Relaxed structures from a DFT study of CH4 adsorbed on Co(0001)

They can include metastable forms and reference structures, such as a clean host or a free molecule. Learned potentials proposed many of the starting structures, and made any amorphous part.

A slab (CCo64H4, net moment 103.9 μB), relaxed in rev-vdW-DF2 with the first 32 atoms held:
69
Lattice="9.913 0 0 -4.9565 8.5849 0 0 0 25" pbc="T T F"
Co 0 1.431 6
Co 2.478 1.431 6
Co 4.957 1.431 6
Co 7.435 1.431 6
Co -1.239 3.577 6
Co 1.239 3.577 6
Co 3.717 3.577 6
Co 6.196 3.577 6
Co -2.478 5.723 6
Co 0 5.723 6
Co 2.478 5.723 6
Co 4.957 5.723 6
Co -3.717 7.87 6
Co -1.239 7.87 6
Co 1.239 7.87 6
Co 3.717 7.87 6
Co 1.239 0.715 8.001
Co 3.717 0.715 8.001
Co 6.196 0.715 8.001
Co 8.674 0.715 8.001
Co 0 2.862 8.001
Co 2.478 2.862 8.001
Co 4.957 2.862 8.001
Co 7.435 2.862 8.001
Co -1.239 5.008 8.001
Co 1.239 5.008 8.001
Co 3.717 5.008 8.001
Co 6.196 5.008 8.001
Co -2.478 7.154 8.001
Co 0 7.154 8.001
Co 2.478 7.154 8.001
Co 4.957 7.154 8.001
Co 0.011 1.425 10.041
Co 2.489 1.425 10.04
Co 4.968 1.425 10.041
Co 7.446 1.425 10.041
Co -1.228 3.571 10.041
Co 1.25 3.571 10.041
Co 3.728 3.571 10.041
Co 6.206 3.571 10.042
Co -2.467 5.717 10.041
Co 0.011 5.717 10.042
Co 2.489 5.717 10.041
Co 4.967 5.718 10.041
Co -3.707 7.863 10.041
Co -1.228 7.863 10.041
Co 1.25 7.863 10.041
Co 3.728 7.864 10.041
Co 1.247 0.711 11.983
Co 3.725 0.71 11.981
Co 6.205 0.71 11.982
Co 8.682 0.711 11.984
Co 0.008 2.857 11.984
Co 2.485 2.857 11.981
Co 4.965 2.858 11.985
Co 7.444 2.857 11.982
Co -1.231 5.003 11.984
Co 1.247 5.004 11.984
Co 3.725 5.005 11.981
Co 6.204 5.005 11.982
Co -2.47 7.15 11.984
Co 0.008 7.15 11.984
Co 2.486 7.15 11.984
Co 4.964 7.15 11.984
H 5.319 2.944 14.967
H 4.11 1.664 15.305
H 3.609 3.384 15.272
C 4.416 2.691 15.541
H 4.633 2.775 16.613

A slab (CCo64H4, net moment 103.9 μB), relaxed in rev-vdW-DF2 with the first 32 atoms held:
69
Lattice="9.913 0 0 -4.9565 8.5849 0 0 0 25" pbc="T T F"
Co 0 1.431 6
Co 2.478 1.431 6
Co 4.957 1.431 6
Co 7.435 1.431 6
Co -1.239 3.577 6
Co 1.239 3.577 6
Co 3.717 3.577 6
Co 6.196 3.577 6
Co -2.478 5.723 6
Co 0 5.723 6
Co 2.478 5.723 6
Co 4.957 5.723 6
Co -3.717 7.87 6
Co -1.239 7.87 6
Co 1.239 7.87 6
Co 3.717 7.87 6
Co 1.239 0.715 8.001
Co 3.717 0.715 8.001
Co 6.196 0.715 8.001
Co 8.674 0.715 8.001
Co 0 2.862 8.001
Co 2.478 2.862 8.001
Co 4.957 2.862 8.001
Co 7.435 2.862 8.001
Co -1.239 5.008 8.001
Co 1.239 5.008 8.001
Co 3.717 5.008 8.001
Co 6.196 5.008 8.001
Co -2.478 7.154 8.001
Co 0 7.154 8.001
Co 2.478 7.154 8.001
Co 4.957 7.154 8.001
Co 0.011 1.425 10.041
Co 2.489 1.425 10.041
Co 4.967 1.425 10.041
Co 7.446 1.424 10.041
Co -1.228 3.571 10.041
Co 1.25 3.571 10.042
Co 3.728 3.571 10.041
Co 6.206 3.571 10.04
Co -2.467 5.717 10.041
Co 0.011 5.717 10.041
Co 2.489 5.717 10.041
Co 4.967 5.717 10.041
Co -3.707 7.863 10.041
Co -1.229 7.863 10.041
Co 1.25 7.863 10.042
Co 3.728 7.863 10.041
Co 1.247 0.711 11.984
Co 3.724 0.71 11.982
Co 6.204 0.71 11.982
Co 8.683 0.711 11.982
Co 0.008 2.857 11.984
Co 2.486 2.857 11.983
Co 4.963 2.858 11.981
Co 7.444 2.858 11.981
Co -1.231 5.004 11.984
Co 1.247 5.003 11.984
Co 3.725 5.004 11.984
Co 6.204 5.004 11.983
Co -2.47 7.15 11.984
Co 0.007 7.149 11.983
Co 2.487 7.149 11.983
Co 4.964 7.15 11.984
H 6.045 0.777 15.091
H 5.164 2.332 15.214
H 6.956 2.315 15.219
C 6.054 1.779 15.541
H 6.049 1.689 16.635

A slab (CCo64H4, net moment 103.9 μB), relaxed in rev-vdW-DF2 with the first 32 atoms held:
69
Lattice="9.913 0 0 -4.9565 8.5849 0 0 0 25" pbc="T T F"
Co 0 1.431 6
Co 2.478 1.431 6
Co 4.957 1.431 6
Co 7.435 1.431 6
Co -1.239 3.577 6
Co 1.239 3.577 6
Co 3.717 3.577 6
Co 6.196 3.577 6
Co -2.478 5.723 6
Co 0 5.723 6
Co 2.478 5.723 6
Co 4.957 5.723 6
Co -3.717 7.87 6
Co -1.239 7.87 6
Co 1.239 7.87 6
Co 3.717 7.87 6
Co 1.239 0.715 8.001
Co 3.717 0.715 8.001
Co 6.196 0.715 8.001
Co 8.674 0.715 8.001
Co 0 2.862 8.001
Co 2.478 2.862 8.001
Co 4.957 2.862 8.001
Co 7.435 2.862 8.001
Co -1.239 5.008 8.001
Co 1.239 5.008 8.001
Co 3.717 5.008 8.001
Co 6.196 5.008 8.001
Co -2.478 7.154 8.001
Co 0 7.154 8.001
Co 2.478 7.154 8.001
Co 4.957 7.154 8.001
Co 0.01 1.425 10.041
Co 2.489 1.425 10.04
Co 4.967 1.425 10.041
Co 7.445 1.425 10.042
Co -1.229 3.571 10.041
Co 1.249 3.571 10.041
Co 3.728 3.571 10.041
Co 6.206 3.571 10.041
Co -2.468 5.717 10.042
Co 0.01 5.717 10.041
Co 2.489 5.717 10.041
Co 4.967 5.717 10.041
Co -3.707 7.863 10.041
Co -1.229 7.863 10.041
Co 1.25 7.864 10.041
Co 3.728 7.864 10.041
Co 1.246 0.712 11.981
Co 3.726 0.712 11.981
Co 6.203 0.711 11.983
Co 8.681 0.711 11.984
Co 0.007 2.857 11.984
Co 2.486 2.858 11.983
Co 4.964 2.857 11.984
Co 7.442 2.857 11.984
Co -1.231 5.002 11.982
Co 1.247 5.003 11.984
Co 3.725 5.003 11.984
Co 6.202 5.002 11.982
Co -2.471 7.149 11.984
Co 0.009 7.149 11.981
Co 2.486 7.15 11.984
Co 4.962 7.149 11.982
H -2.725 6.911 14.982
H 2.133 0.09 15.278
H -1.233 7.851 15.298
C -2.297 7.75 15.547
H -2.409 7.56 16.621

A slab (CCo64H4, net moment 103.9 μB), relaxed in rev-vdW-DF2 with the first 32 atoms held:
69
Lattice="9.913 0 0 -4.9565 8.5849 0 0 0 25" pbc="T T F"
Co 0 1.431 6
Co 2.478 1.431 6
Co 4.957 1.431 6
Co 7.435 1.431 6
Co -1.239 3.577 6
Co 1.239 3.577 6
Co 3.717 3.577 6
Co 6.196 3.577 6
Co -2.478 5.723 6
Co 0 5.723 6
Co 2.478 5.723 6
Co 4.957 5.723 6
Co -3.717 7.87 6
Co -1.239 7.87 6
Co 1.239 7.87 6
Co 3.717 7.87 6
Co 1.239 0.715 8.001
Co 3.717 0.715 8.001
Co 6.196 0.715 8.001
Co 8.674 0.715 8.001
Co 0 2.862 8.001
Co 2.478 2.862 8.001
Co 4.957 2.862 8.001
Co 7.435 2.862 8.001
Co -1.239 5.008 8.001
Co 1.239 5.008 8.001
Co 3.717 5.008 8.001
Co 6.196 5.008 8.001
Co -2.478 7.154 8.001
Co 0 7.154 8.001
Co 2.478 7.154 8.001
Co 4.957 7.154 8.001
Co 0.011 1.424 10.04
Co 2.489 1.425 10.041
Co 4.967 1.425 10.041
Co 7.445 1.425 10.041
Co -1.229 3.571 10.041
Co 1.25 3.571 10.041
Co 3.728 3.571 10.041
Co 6.206 3.571 10.042
Co -2.468 5.717 10.041
Co 0.011 5.717 10.041
Co 2.489 5.717 10.041
Co 4.967 5.717 10.041
Co -3.707 7.863 10.041
Co -1.228 7.863 10.041
Co 1.25 7.863 10.041
Co 3.728 7.863 10.041
Co 1.248 0.711 11.983
Co 3.725 0.711 11.984
Co 6.202 0.71 11.982
Co 8.682 0.709 11.981
Co 0.009 2.858 11.981
Co 2.487 2.857 11.984
Co 4.963 2.857 11.983
Co 7.442 2.858 11.982
Co -1.231 5.004 11.982
Co 1.247 5.004 11.984
Co 3.725 5.003 11.984
Co 6.203 5.004 11.983
Co -2.47 7.15 11.984
Co 0.008 7.15 11.984
Co 2.486 7.149 11.983
Co 4.965 7.149 11.984
H 7.629 2.767 15.124
H 8.302 1.108 15.188
H -0.512 2.522 15.223
C 8.425 2.139 15.546
H 8.366 2.157 16.641

A slab (CCo64H4, net moment 103.9 μB), relaxed in rev-vdW-DF2 with the first 32 atoms held:
69
Lattice="9.913 0 0 -4.9565 8.5849 0 0 0 25" pbc="T T F"
Co 0 1.431 6
Co 2.478 1.431 6
Co 4.957 1.431 6
Co 7.435 1.431 6
Co -1.239 3.577 6
Co 1.239 3.577 6
Co 3.717 3.577 6
Co 6.196 3.577 6
Co -2.478 5.723 6
Co 0 5.723 6
Co 2.478 5.723 6
Co 4.957 5.723 6
Co -3.717 7.87 6
Co -1.239 7.87 6
Co 1.239 7.87 6
Co 3.717 7.87 6
Co 1.239 0.715 8.001
Co 3.717 0.715 8.001
Co 6.196 0.715 8.001
Co 8.674 0.715 8.001
Co 0 2.862 8.001
Co 2.478 2.862 8.001
Co 4.957 2.862 8.001
Co 7.435 2.862 8.001
Co -1.239 5.008 8.001
Co 1.239 5.008 8.001
Co 3.717 5.008 8.001
Co 6.196 5.008 8.001
Co -2.478 7.154 8.001
Co 0 7.154 8.001
Co 2.478 7.154 8.001
Co 4.957 7.154 8.001
Co 0.01 1.425 10.042
Co 2.489 1.425 10.041
Co 4.967 1.425 10.041
Co 7.446 1.425 10.041
Co -1.228 3.571 10.041
Co 1.25 3.571 10.041
Co 3.728 3.571 10.041
Co 6.206 3.571 10.041
Co -2.468 5.717 10.04
Co 0.011 5.717 10.04
Co 2.489 5.717 10.041
Co 4.967 5.717 10.041
Co -3.707 7.863 10.042
Co -1.229 7.864 10.041
Co 1.25 7.863 10.041
Co 3.728 7.864 10.041
Co 1.246 0.711 11.984
Co 3.725 0.712 11.982
Co 6.204 0.712 11.983
Co 8.682 0.711 11.984
Co 0.008 2.857 11.983
Co 2.486 2.857 11.984
Co 4.964 2.857 11.984
Co 7.442 2.857 11.983
Co -1.232 5.002 11.981
Co 1.248 5.003 11.982
Co 3.725 5.003 11.984
Co 6.202 5.003 11.982
Co 2.487 7.15 11.983
Co 4.964 7.15 11.984
Co -2.472 7.15 11.981
Co 0.009 7.15 11.982
H -0.142 6.831 15.15
H -1.247 5.421 15.187
H -1.915 7.084 15.197
C -1.091 6.447 15.546
H -1.061 6.452 16.642
